Relaxed structures from a DFT study of Ta on W's site beside an adatom of H in free-standing monolayer 2H-WSe2

They can include metastable forms and reference structures, such as a clean host or a free molecule. Learned potentials proposed many of the starting structures, and made any amorphous part.

A slab (HSe72TaW35), relaxed in r2SCAN+rVV10:
109
Lattice="19.7951 0 0 -9.8975 17.143 0 0 0 19" pbc="T T F"
Se 6.595 1.908 7.739
Se 9.895 1.907 7.73
Se 13.195 1.907 7.733
Se 16.496 1.904 7.748
Se -1.655 4.769 7.74
Se 1.653 4.769 7.744
Se 4.948 4.762 7.739
Se 8.246 4.763 7.731
Se 11.545 4.763 7.729
Se 14.844 4.762 7.733
Se -3.303 7.623 7.729
Se -0.003 7.621 7.732
Se 3.297 7.623 7.731
Se 6.596 7.62 7.731
Se 9.895 7.62 7.731
Se 13.194 7.62 7.73
Se -4.951 10.477 7.732
Se -1.653 10.479 7.729
Se 1.646 10.478 7.729
Se 4.945 10.476 7.731
Se 8.248 10.477 7.738
Se 11.543 10.477 7.738
Se -3.306 13.337 7.738
Se -0.005 13.335 7.729
Se 3.295 13.334 7.732
Se 6.593 13.327 7.743
Se -1.651 16.192 7.732
Se 1.644 16.191 7.728
Se 4.94 16.192 7.74
Se 0.001 1.935 7.752
Se 3.296 1.905 7.76
Se -6.604 13.331 7.751
Se 9.895 13.336 7.759
Se -8.218 16.174 7.762
Se -4.949 16.196 7.751
Se 8.223 16.176 7.753
Ta 0.003 0 9.438
W 3.321 0.009 9.432
W 6.609 0.003 9.405
W 9.896 0.001 9.395
W 13.183 0.001 9.398
W 16.471 0.003 9.416
W 1.661 2.879 9.423
W 4.953 2.862 9.412
W 8.249 2.861 9.398
W 11.544 2.86 9.395
W 14.841 2.86 9.403
W 18.13 2.876 9.416
W -3.307 5.725 9.398
W -0.002 5.724 9.404
W 3.302 5.726 9.402
W 6.599 5.717 9.398
W 9.896 5.715 9.395
W 13.193 5.716 9.395
W -4.951 8.572 9.396
W -1.653 8.576 9.395
W 1.647 8.576 9.396
W 4.946 8.573 9.396
W 8.246 8.569 9.398
W 11.544 8.569 9.398
W -3.301 11.429 9.398
W -0.003 11.43 9.394
W 3.294 11.428 9.396
W 6.589 11.42 9.402
W 9.895 11.423 9.411
W 13.199 11.418 9.405
W -4.947 14.285 9.411
W -1.65 14.287 9.398
W 1.644 14.287 9.395
W 4.939 14.283 9.403
W 8.235 14.264 9.422
W 11.549 14.263 9.432
Se 3.313 1.924 11.09
Se 6.609 1.91 11.07
Se 9.898 1.907 11.061
Se 13.187 1.908 11.063
Se 16.48 1.914 11.077
Se -0.005 2.006 11.107
Se -1.663 4.788 11.071
Se 1.656 4.792 11.075
Se 4.953 4.773 11.068
Se 8.249 4.765 11.062
Se 11.544 4.764 11.06
Se 14.839 4.769 11.063
Se -3.303 7.627 11.063
Se -0.003 7.63 11.063
Se 3.297 7.63 11.064
Se 6.596 7.621 11.062
Se 9.895 7.616 11.062
Se 13.195 7.618 11.061
Se -4.944 10.469 11.066
Se -1.65 10.478 11.061
Se 1.644 10.479 11.061
Se 4.939 10.472 11.064
Se 8.24 10.467 11.068
Se 11.547 10.465 11.07
Se -6.58 13.303 11.082
Se -3.293 13.33 11.067
Se -0.002 13.333 11.061
Se 3.288 13.331 11.063
Se 6.575 13.313 11.075
Se 9.886 13.312 11.089
Se 8.16 16.146 11.105
Se -4.912 16.19 11.082
Se -1.64 16.19 11.066
Se 1.641 16.19 11.063
Se 4.919 16.188 11.071
Se -8.103 16.108 11.16
H -9.59 16.984 11.272

A slab (HSe72TaW35), relaxed in r2SCAN+rVV10:
109
Lattice="19.7951 0 0 -9.8975 17.143 0 0 0 19" pbc="T T F"
Se 9.9 1.905 7.749
Se 8.249 4.763 7.749
Se 9.899 7.619 7.747
Se -4.945 10.474 7.747
Se 4.948 10.472 7.748
Se 8.248 10.474 7.749
Se 11.548 10.475 7.748
Se -3.297 13.332 7.748
Se 0.002 13.331 7.747
Se 3.299 13.33 7.749
Se -1.647 16.189 7.747
Se 0.002 1.936 7.799
Se 3.297 1.91 7.776
Se 6.6 1.906 7.753
Se 13.201 1.905 7.763
Se 16.509 1.906 7.81
Se -1.647 4.762 7.806
Se 1.652 4.764 7.781
Se 4.948 4.765 7.76
Se 11.551 4.763 7.753
Se 14.853 4.759 7.769
Se -3.297 7.62 7.761
Se 0.005 7.618 7.766
Se 3.301 7.617 7.758
Se 6.599 7.619 7.75
Se 13.198 7.617 7.752
Se -1.647 10.474 7.751
Se 1.651 10.474 7.75
Se -6.594 13.328 7.75
Se 6.596 13.326 7.755
Se 9.896 13.333 7.757
Se -8.223 16.179 7.752
Se -4.943 16.192 7.756
Se 1.65 16.189 7.75
Se 4.942 16.187 7.762
Se 8.219 16.177 7.758
W 3.32 -0.002 9.432
W 4.961 2.862 9.426
W 8.252 2.859 9.415
W 11.544 2.858 9.418
W 14.834 2.862 9.442
W 0.013 5.731 9.449
W 3.306 5.722 9.434
W 6.603 5.717 9.418
W 9.899 5.716 9.414
W 13.197 5.716 9.424
W 16.484 5.732 9.441
W -4.95 8.576 9.418
W -1.647 8.578 9.425
W 1.656 8.577 9.423
W 4.952 8.573 9.418
W 8.25 8.57 9.414
W 11.547 8.571 9.413
W -6.592 11.423 9.413
W -3.297 11.428 9.414
W 0.002 11.429 9.414
W 3.3 11.425 9.415
W 6.594 11.42 9.416
W 9.898 11.424 9.415
W -4.943 14.282 9.416
W -1.646 14.284 9.412
W 1.648 14.282 9.414
W 4.943 14.276 9.42
W 8.241 14.267 9.429
W 11.556 14.266 9.422
W -3.289 17.14 9.417
W 0 17.141 9.414
W 3.29 17.137 9.424
W 6.577 17.124 9.444
Ta 9.898 17.119 9.45
W -1.644 2.87 9.492
W 1.674 2.878 9.46
Se 3.341 1.901 11.103
Se 6.613 1.903 11.083
Se 9.896 1.903 11.08
Se 13.175 1.899 11.092
Se 16.429 1.866 11.113
Se 1.671 4.787 11.119
Se 4.964 4.768 11.091
Se 8.253 4.763 11.08
Se 11.542 4.764 11.083
Se 14.832 4.772 11.104
Se -1.658 4.864 11.122
Se -3.308 7.647 11.094
Se 0.009 7.648 11.099
Se 3.308 7.631 11.091
Se 6.604 7.622 11.082
Se 9.898 7.62 11.079
Se 13.193 7.625 11.083
Se -4.947 10.48 11.081
Se -1.648 10.486 11.083
Se 1.652 10.484 11.083
Se 4.948 10.474 11.083
Se 8.249 10.472 11.08
Se 11.549 10.474 11.078
Se -6.587 13.32 11.083
Se -3.294 13.331 11.079
Se 0 13.332 11.079
Se 3.293 13.326 11.082
Se 6.59 13.315 11.087
Se 9.901 13.32 11.086
Se -8.199 16.148 11.118
Se -4.929 16.183 11.087
Se -1.644 16.186 11.08
Se 1.64 16.184 11.083
Se 4.922 16.169 11.096
Se 8.212 16.15 11.127
Se 0.144 1.843 11.198
H -1.3 2.772 11.253

A slab (HSe72TaW35), relaxed in r2SCAN+rVV10:
109
Lattice="19.7951 0 0 -9.8975 17.143 0 0 0 19" pbc="T T F"
Se 3.302 1.906 7.186
Se 6.6 1.905 7.176
Se 9.896 1.905 7.176
Se 13.193 1.905 7.185
Se 16.488 1.919 7.181
Se 0.006 1.952 7.157
Se -1.653 4.771 7.184
Se 1.657 4.774 7.177
Se 4.951 4.763 7.176
Se 8.248 4.761 7.176
Se 11.545 4.762 7.176
Se 14.842 4.766 7.18
Se -3.299 7.622 7.175
Se 0 7.622 7.175
Se 3.3 7.622 7.175
Se 6.599 7.617 7.176
Se 9.897 7.616 7.176
Se 13.197 7.618 7.178
Se -4.945 10.473 7.175
Se -1.648 10.476 7.175
Se 1.649 10.476 7.174
Se 4.946 10.469 7.175
Se 8.248 10.471 7.185
Se 11.549 10.469 7.18
Se -6.592 13.325 7.185
Se -3.296 13.331 7.175
Se 0 13.332 7.173
Se 3.298 13.332 7.182
Se 6.588 13.314 7.173
Se 9.907 13.318 7.181
Se -8.204 16.171 7.158
Se -4.934 16.189 7.177
Se -1.646 16.188 7.174
Se 1.643 16.19 7.175
Se 4.928 16.19 7.173
Se 8.228 16.179 7.239
Ta 0.083 0.048 8.849
W 6.609 -0.001 8.842
W 9.895 0 8.841
W 1.658 2.88 8.848
W 4.955 2.86 8.843
W 8.249 2.857 8.841
W 11.541 2.859 8.844
W 14.843 2.866 8.849
W -3.304 5.724 8.845
W 0.005 5.723 8.844
W 3.304 5.723 8.842
W 6.599 5.714 8.841
W 9.897 5.713 8.842
W 13.192 5.715 8.843
W -4.946 8.572 8.842
W -1.649 8.573 8.841
W 1.65 8.574 8.841
W 4.948 8.569 8.842
W 8.248 8.564 8.844
W 11.547 8.566 8.843
W -6.591 11.418 8.845
W -3.297 11.427 8.841
W 0.001 11.429 8.84
W 3.297 11.422 8.842
W 6.586 11.418 8.847
W 9.904 11.42 8.849
W -4.938 14.285 8.844
W -1.647 14.283 8.84
W 1.643 14.286 8.842
W 4.949 14.285 8.846
W -6.574 17.138 8.848
W 3.284 17.136 8.848
W 16.415 0.035 8.853
W 18.135 2.869 8.851
W 8.238 14.197 8.853
W 11.553 14.27 8.851
Se 8.225 16.177 10.378
Se 3.308 1.909 10.506
Se 6.602 1.905 10.508
Se 9.894 1.904 10.508
Se 13.186 1.908 10.509
Se 16.485 1.933 10.523
Se 0.01 1.966 10.542
Se -1.652 4.779 10.508
Se 1.659 4.78 10.511
Se 4.952 4.764 10.508
Se 8.247 4.761 10.506
Se 11.544 4.763 10.509
Se 14.84 4.773 10.511
Se -3.298 7.625 10.51
Se 0.001 7.625 10.508
Se 3.299 7.623 10.508
Se 6.597 7.615 10.508
Se 9.897 7.614 10.509
Se 13.198 7.619 10.508
Se -4.942 10.473 10.51
Se -1.647 10.477 10.506
Se 1.647 10.476 10.507
Se 4.939 10.465 10.511
Se 8.246 10.465 10.509
Se 11.554 10.464 10.511
Se -6.584 13.322 10.509
Se -3.293 13.33 10.508
Se -0.001 13.33 10.507
Se 3.292 13.328 10.504
Se 6.575 13.304 10.524
Se 9.917 13.308 10.523
Se -8.189 16.168 10.541
Se -4.928 16.189 10.511
Se -1.646 16.188 10.507
Se 1.635 16.187 10.511
Se 4.912 16.184 10.524
H 8.041 16.07 11.843

A slab (HSe72TaW35), relaxed in HSE06:
109
Lattice="19.7233 0 0 -9.8616 17.0809 0 0 0 19" pbc="T T F"
Se 6.574 1.899 7.736
Se 9.862 1.898 7.728
Se 13.149 1.899 7.735
Se -1.648 4.743 7.749
Se 1.648 4.743 7.749
Se 4.932 4.743 7.736
Se 8.218 4.745 7.727
Se 11.505 4.744 7.727
Se 14.792 4.743 7.736
Se -3.288 7.591 7.729
Se 0 7.585 7.736
Se 3.287 7.591 7.729
Se 6.575 7.59 7.726
Se 9.862 7.591 7.725
Se 13.149 7.59 7.727
Se -4.929 10.436 7.725
Se -1.643 10.435 7.726
Se 1.642 10.435 7.726
Se 4.928 10.436 7.725
Se 8.219 10.438 7.729
Se 11.505 10.438 7.729
Se -6.571 13.28 7.736
Se -3.287 13.284 7.729
Se 0 13.283 7.726
Se 3.286 13.284 7.729
Se 6.571 13.279 7.736
Se 9.861 13.288 7.744
Se -8.19 16.12 7.747
Se -4.923 16.134 7.741
Se -1.641 16.131 7.728
Se 1.641 16.131 7.728
Se 4.923 16.133 7.741
Se 8.19 16.12 7.747
Se 0 1.937 7.759
Se 3.286 1.897 7.758
Se 16.437 1.897 7.758
Ta 0 0.004 9.431
W 3.313 0.002 9.416
W 6.586 -0.001 9.396
W 9.862 -0.001 9.39
W 13.137 -0.002 9.396
W 16.41 0.002 9.416
W 8.221 2.849 9.391
W 11.502 2.848 9.391
W 1.664 2.864 9.428
W 4.937 2.85 9.405
W 14.786 2.85 9.405
W 18.06 2.863 9.428
W 0 5.697 9.406
W 3.296 5.704 9.399
W 6.578 5.695 9.391
W 9.862 5.694 9.388
W 13.146 5.695 9.391
W 16.428 5.703 9.399
W -4.931 8.541 9.388
W -1.645 8.541 9.392
W 1.644 8.541 9.391
W 4.931 8.541 9.388
W 8.219 8.538 9.387
W 11.505 8.539 9.387
W -6.569 11.378 9.391
W -3.285 11.384 9.388
W 0 11.386 9.387
W 3.285 11.384 9.388
W 6.568 11.378 9.391
W 9.861 11.383 9.395
W -4.924 14.23 9.397
W -1.641 14.232 9.389
W 1.64 14.232 9.389
W 4.923 14.229 9.397
W 8.208 14.213 9.408
W 11.515 14.213 9.408
Se 6.577 7.593 11.05
Se 9.862 7.591 11.049
Se 3.314 1.901 11.08
Se 6.588 1.898 11.058
Se 9.862 1.897 11.052
Se 13.136 1.898 11.058
Se 16.41 1.901 11.08
Se 8.222 4.747 11.051
Se 11.502 4.747 11.051
Se -1.662 4.779 11.074
Se 1.663 4.78 11.074
Se 4.942 4.754 11.06
Se 14.782 4.753 11.06
Se -3.292 7.602 11.056
Se 0 7.601 11.058
Se 3.292 7.603 11.055
Se 13.147 7.593 11.05
Se -4.926 10.434 11.052
Se -1.642 10.439 11.051
Se 1.642 10.439 11.051
Se 4.926 10.434 11.052
Se 8.216 10.431 11.052
Se 11.507 10.431 11.052
Se -6.559 13.263 11.06
Se -3.28 13.279 11.053
Se 0 13.281 11.05
Se 3.279 13.279 11.053
Se 6.558 13.263 11.06
Se 9.861 13.269 11.065
Se -8.136 16.08 11.095
Se -4.902 16.125 11.065
Se -1.635 16.127 11.054
Se 1.635 16.127 11.054
Se 4.901 16.124 11.065
Se 8.137 16.08 11.095
Se 0 2.079 11.159
H 0.005 0.396 11.275

A slab (HSe72TaW35), relaxed in HSE06:
109
Lattice="19.7233 0 0 -9.8616 17.0809 0 0 0 19" pbc="T T F"
Se 9.863 1.898 7.748
Se 8.218 4.746 7.748
Se 6.574 7.592 7.749
Se 9.861 7.591 7.746
Se -4.929 10.437 7.745
Se 1.644 10.436 7.749
Se 4.929 10.434 7.747
Se 8.217 10.437 7.748
Se 11.505 10.437 7.747
Se -6.571 13.28 7.749
Se -3.286 13.284 7.747
Se 0.001 13.283 7.746
Se 3.286 13.282 7.749
Se -1.641 16.131 7.746
Se 1.642 16.13 7.75
Se 0 1.933 7.798
Se 3.284 1.903 7.776
Se 6.575 1.9 7.752
Se 13.152 1.898 7.762
Se 16.448 1.899 7.812
Se -1.642 4.745 7.807
Se 1.643 4.747 7.781
Se 4.929 4.748 7.759
Se 11.508 4.746 7.752
Se 14.797 4.742 7.768
Se -3.287 7.593 7.76
Se 0.003 7.591 7.765
Se 3.288 7.59 7.757
Se 13.149 7.589 7.751
Se -1.642 10.436 7.75
Se 6.571 13.278 7.755
Se 9.859 13.285 7.757
Se -8.192 16.12 7.75
Se -4.926 16.134 7.755
Se 4.923 16.128 7.762
Se 8.186 16.119 7.759
W 3.309 0 9.428
W 9.861 -0.001 9.409
W 8.222 2.849 9.409
W 11.5 2.848 9.413
W 4.942 2.853 9.421
W 14.778 2.852 9.438
W 0.011 5.712 9.445
W 3.292 5.702 9.43
W 6.578 5.697 9.412
W 9.862 5.695 9.409
W 13.147 5.695 9.419
W 16.422 5.712 9.437
W -4.933 8.546 9.412
W -1.642 8.547 9.42
W 1.648 8.547 9.418
W 4.932 8.542 9.412
W 8.219 8.539 9.408
W 11.504 8.539 9.408
W -6.569 11.381 9.408
W -3.286 11.386 9.408
W 0.001 11.388 9.409
W 3.286 11.384 9.41
W 6.569 11.378 9.411
W 9.861 11.383 9.41
W -4.926 14.23 9.411
W -1.641 14.232 9.407
W 1.641 14.23 9.409
W 4.923 14.225 9.417
W 8.21 14.214 9.425
W 11.513 14.213 9.418
W -3.278 17.079 9.412
W 3.276 17.075 9.42
W 6.55 17.063 9.442
Ta 9.862 17.058 9.446
W -1.641 2.862 9.491
W 1.668 2.867 9.456
Se 3.329 1.895 11.095
Se 6.588 1.897 11.075
Se 9.858 1.897 11.072
Se 13.124 1.893 11.084
Se 16.366 1.861 11.105
Se 8.222 4.746 11.071
Se 11.498 4.747 11.074
Se -1.654 4.848 11.114
Se 1.664 4.771 11.11
Se 4.945 4.751 11.082
Se 14.776 4.756 11.095
Se -3.297 7.621 11.085
Se 0.008 7.622 11.09
Se 3.295 7.604 11.082
Se 6.579 7.594 11.072
Se 9.861 7.592 11.07
Se 13.143 7.598 11.073
Se -4.93 10.442 11.072
Se -1.643 10.448 11.074
Se 1.645 10.446 11.075
Se 4.929 10.436 11.074
Se 8.217 10.434 11.071
Se 11.506 10.435 11.069
Se -6.564 13.271 11.074
Se -3.283 13.283 11.07
Se -0.001 13.284 11.071
Se 3.28 13.278 11.074
Se 6.565 13.267 11.078
Se 9.864 13.272 11.077
Se -8.167 16.088 11.111
Se -4.911 16.125 11.079
Se -1.639 16.128 11.071
Se 1.632 16.125 11.075
Se 4.902 16.11 11.089
Se 8.179 16.09 11.12
Se 0.147 1.837 11.192
H -1.294 2.755 11.255

A slab (HSe72TaW35, charge -1, net moment 1 μB), relaxed in r2SCAN+rVV10:
109
Lattice="19.7951 0 0 -9.8975 17.143 0 0 0 19" pbc="T T F"
Se 6.593 1.903 7.247
Se 9.892 1.904 7.235
Se 13.193 1.906 7.229
Se 16.495 1.926 7.214
Se 8.244 4.763 7.243
Se 11.544 4.766 7.234
Se 14.846 4.772 7.233
Se -3.296 7.623 7.242
Se 0.003 7.62 7.249
Se 9.895 7.622 7.245
Se 13.197 7.624 7.241
Se -4.947 10.478 7.247
Se -1.647 10.476 7.246
Se 1.652 10.476 7.25
Se -3.301 13.332 7.248
Se 0 13.329 7.242
Se -1.652 16.186 7.24
Se 1.638 16.184 7.23
Se 4.923 16.177 7.21
Se 0.004 1.917 7.255
Se 3.295 1.902 7.262
Se -1.646 4.764 7.25
Se 1.652 4.765 7.256
Se 4.946 4.762 7.252
Se 3.3 7.622 7.252
Se 6.596 7.621 7.251
Se 4.951 10.479 7.257
Se 8.246 10.479 7.258
Se 11.548 10.479 7.252
Se -6.6 13.331 7.26
Se 3.306 13.33 7.252
Se 6.613 13.333 7.274
Se 9.891 13.34 7.281
Se -8.233 16.176 7.265
Se -4.946 16.187 7.252
Se 8.231 16.169 7.278
W 16.441 0.024 8.849
W 3.321 -0.002 8.925
W 1.656 2.87 8.928
W 4.95 2.858 8.917
W 8.248 2.856 8.905
W 11.543 2.858 8.894
W 14.845 2.864 8.89
W 18.137 2.861 8.916
W -3.302 5.721 8.905
W 0.001 5.72 8.917
W 3.3 5.721 8.918
W 6.598 5.714 8.912
W 9.897 5.714 8.904
W 13.196 5.715 8.9
W -4.946 8.572 8.908
W -1.648 8.574 8.911
W 1.649 8.574 8.916
W 4.948 8.573 8.918
W 8.247 8.569 8.916
W 11.549 8.569 8.91
W -6.59 11.423 8.918
W -3.296 11.426 8.912
W 0.001 11.428 8.911
W 3.297 11.427 8.918
W 6.595 11.424 8.929
W 9.9 11.417 8.923
W -8.237 14.268 8.94
W -4.943 14.282 8.919
W -1.646 14.283 8.908
W 1.647 14.286 8.905
W 4.952 14.29 8.916
W -3.292 17.138 8.911
W -0.001 17.141 8.9
W 3.286 17.136 8.888
W 8.249 14.273 8.968
Ta 9.897 17.14 8.965
Se 3.306 1.907 10.586
Se 6.605 1.903 10.574
Se 9.901 1.904 10.564
Se 13.195 1.904 10.55
Se 16.486 1.893 10.555
Se -0.002 1.953 10.618
Se -1.659 4.767 10.575
Se 1.652 4.775 10.585
Se 4.951 4.763 10.58
Se 8.251 4.759 10.571
Se 11.548 4.758 10.564
Se 14.843 4.759 10.564
Se -3.299 7.619 10.573
Se -0.002 7.623 10.58
Se 3.298 7.623 10.582
Se 6.599 7.616 10.579
Se 9.9 7.613 10.574
Se 13.199 7.614 10.57
Se -4.941 10.47 10.578
Se -1.647 10.476 10.577
Se 1.646 10.478 10.581
Se 4.942 10.472 10.587
Se 8.249 10.466 10.588
Se 11.556 10.465 10.581
Se -6.582 13.319 10.592
Se -3.291 13.33 10.577
Se 0.003 13.334 10.573
Se 3.296 13.34 10.574
Se 6.578 13.321 10.602
Se 9.911 13.304 10.601
Se -8.195 16.173 10.619
Se -4.929 16.188 10.585
Se -1.642 16.189 10.572
Se 1.649 16.193 10.565
Se 4.945 16.207 10.557
Se 8.292 16.126 10.758
H 9.299 15.498 11.79

A slab (HSe72TaW35, charge -1, net moment 1 μB), relaxed in r2SCAN+rVV10:
109
Lattice="19.7951 0 0 -9.8975 17.143 0 0 0 19" pbc="T T F"
Se 0.006 1.943 7.207
Se 3.305 1.905 7.241
Se 6.602 1.904 7.243
Se 9.898 1.904 7.242
Se 13.198 1.904 7.241
Se -1.653 4.766 7.242
Se 1.655 4.773 7.237
Se 4.951 4.763 7.243
Se 8.248 4.762 7.244
Se 11.547 4.763 7.243
Se 14.848 4.76 7.245
Se -3.3 7.622 7.242
Se -0.001 7.621 7.241
Se 3.299 7.621 7.241
Se 6.598 7.619 7.244
Se 9.898 7.619 7.244
Se 13.197 7.62 7.244
Se -4.947 10.475 7.243
Se -1.649 10.476 7.242
Se 1.649 10.476 7.241
Se 4.945 10.473 7.238
Se 8.248 10.477 7.245
Se 11.546 10.479 7.248
Se -6.595 13.327 7.246
Se -3.297 13.331 7.242
Se 0.001 13.331 7.241
Se 3.301 13.333 7.243
Se 6.598 13.332 7.249
Se -8.208 16.172 7.21
Se -4.934 16.186 7.237
Se -1.646 16.187 7.241
Se 1.647 16.188 7.237
Se 4.949 16.189 7.248
Se 8.214 16.169 7.232
Se 16.496 1.897 7.252
Se 9.891 13.335 7.254
Ta 0.016 0.008 8.868
W -1.65 2.863 8.905
W 1.659 2.873 8.9
W 4.953 2.858 8.906
W 8.25 2.857 8.907
W 11.547 2.857 8.906
W 14.845 2.855 8.909
W -3.3 5.721 8.907
W 0.002 5.718 8.905
W 3.301 5.72 8.906
W 6.599 5.714 8.908
W 9.898 5.714 8.908
W 13.197 5.714 8.907
W -4.947 8.572 8.908
W -1.649 8.573 8.906
W 1.649 8.572 8.906
W 4.946 8.572 8.906
W 8.248 8.57 8.908
W 11.547 8.571 8.909
W -6.592 11.424 8.91
W -3.297 11.426 8.907
W 0 11.428 8.906
W 3.298 11.426 8.906
W 6.588 11.42 8.904
W 9.895 11.429 8.913
W -8.243 14.28 8.908
W -4.942 14.284 8.907
W -1.647 14.283 8.906
W 1.648 14.285 8.905
W 4.944 14.283 8.915
W 8.233 14.278 8.93
W -6.576 17.139 8.901
W -3.291 17.139 8.907
W 0.001 17.14 8.905
W 3.289 17.139 8.902
W 6.586 17.132 8.928
Se 0.007 1.925 10.578
Se 3.301 1.904 10.563
Se 6.601 1.904 10.571
Se 9.899 1.903 10.57
Se 13.194 1.902 10.57
Se 16.498 1.912 10.575
Se -1.649 4.764 10.569
Se 1.653 4.767 10.57
Se 4.949 4.762 10.571
Se 8.248 4.761 10.572
Se 11.548 4.761 10.571
Se 14.847 4.763 10.571
Se -3.298 7.621 10.573
Se 0 7.619 10.571
Se 3.298 7.621 10.572
Se 6.597 7.619 10.571
Se 9.897 7.619 10.573
Se 13.197 7.619 10.572
Se -4.944 10.474 10.575
Se -1.648 10.476 10.572
Se 1.649 10.475 10.57
Se 4.944 10.472 10.573
Se 8.242 10.474 10.573
Se 11.548 10.475 10.573
Se -6.594 13.331 10.572
Se -3.296 13.332 10.572
Se 0.001 13.331 10.57
Se 3.293 13.329 10.574
Se 6.585 13.319 10.584
Se 9.903 13.331 10.581
Se 8.175 16.148 10.647
Se -8.223 16.184 10.578
Se -4.939 16.189 10.573
Se -1.645 16.188 10.572
Se 1.646 16.188 10.571
Se 4.931 16.186 10.583
H 7.095 15.524 11.793

A slab (HSe72TaW35, charge -1, net moment 1 μB), relaxed in r2SCAN+rVV10:
109
Lattice="19.7951 0 0 -9.8975 17.143 0 0 0 19" pbc="T T F"
Se 6.595 7.609 7.648
Se 9.901 7.609 7.648
Se 4.931 10.464 7.647
Se 8.248 10.469 7.648
Se 6.555 13.31 7.637
Se 9.938 13.308 7.642
Se -0.007 1.923 7.702
Se 3.292 1.895 7.69
Se 6.595 1.897 7.673
Se 9.9 1.897 7.672
Se 13.201 1.895 7.687
Se 16.502 1.897 7.716
Se -1.652 4.764 7.681
Se 1.648 4.765 7.669
Se 4.944 4.753 7.663
Se 8.247 4.751 7.659
Se 11.55 4.752 7.662
Se 14.85 4.759 7.67
Se -3.296 7.623 7.661
Se -0.002 7.622 7.662
Se 3.292 7.617 7.654
Se 13.204 7.614 7.656
Se -4.941 10.479 7.661
Se -1.647 10.482 7.665
Se 1.645 10.482 7.66
Se 11.564 10.463 7.651
Se -6.594 13.339 7.684
Se -3.296 13.338 7.674
Se 0.002 13.339 7.673
Se 3.301 13.347 7.685
Se -8.251 16.191 7.704
Se -4.95 16.19 7.685
Se -1.647 16.189 7.678
Se 1.657 16.191 7.685
Se 4.969 16.21 7.718
Se 8.223 16.167 7.783
W 4.95 2.857 9.338
W 8.248 2.854 9.332
W 11.544 2.857 9.337
W 14.839 2.872 9.35
W -3.302 5.729 9.335
W 0.002 5.728 9.336
W 3.301 5.722 9.326
W 6.597 5.71 9.319
W 9.897 5.71 9.319
W 13.196 5.716 9.325
W -4.945 8.574 9.324
W -1.649 8.578 9.328
W 1.649 8.576 9.323
W 4.945 8.565 9.314
W 8.248 8.56 9.309
W 11.55 8.562 9.316
W -6.589 11.417 9.328
W -3.296 11.429 9.332
W 0.001 11.431 9.332
W 3.296 11.421 9.327
W 6.578 11.408 9.308
W 9.914 11.41 9.312
W 8.248 14.153 9.292
W -4.939 14.283 9.346
W -1.646 14.283 9.341
W 1.644 14.286 9.346
W -3.294 17.139 9.343
W 0.001 17.141 9.343
Ta 0.006 0.028 9.43
W 16.47 0.034 9.424
W -1.659 2.886 9.372
W 1.66 2.884 9.352
W 4.955 14.288 9.355
W 11.547 14.27 9.356
W -6.584 17.138 9.363
W 3.295 17.14 9.363
Se 3.307 1.913 11.012
Se 6.601 1.907 11.001
Se 9.894 1.908 11.002
Se 13.186 1.915 11.014
Se 16.471 1.971 11.048
Se -1.653 4.802 11.012
Se 1.66 4.791 11.004
Se 4.952 4.769 10.991
Se 8.247 4.765 10.987
Se 11.543 4.768 10.991
Se 14.839 4.784 11.002
Se -3.3 7.633 10.995
Se 0.003 7.633 10.994
Se 3.301 7.625 10.987
Se 6.6 7.616 10.978
Se 9.895 7.616 10.979
Se 13.196 7.621 10.986
Se -4.945 10.472 10.995
Se -1.647 10.477 10.996
Se 1.65 10.475 10.993
Se 4.945 10.46 10.985
Se 8.246 10.461 10.967
Se 11.551 10.458 10.985
Se -6.587 13.314 11.004
Se -3.293 13.326 11.006
Se -0.002 13.327 11.007
Se 3.296 13.321 11.002
Se 6.584 13.283 10.993
Se 9.916 13.287 10.997
H 8.25 15.006 10.98
Se -4.932 16.185 11.017
Se -1.647 16.188 11.007
Se 1.639 16.186 11.017
Se 4.926 16.182 11.046
Se 0.018 2.003 11.066
Se -8.205 16.164 11.062
Se 8.215 16.558 11.363
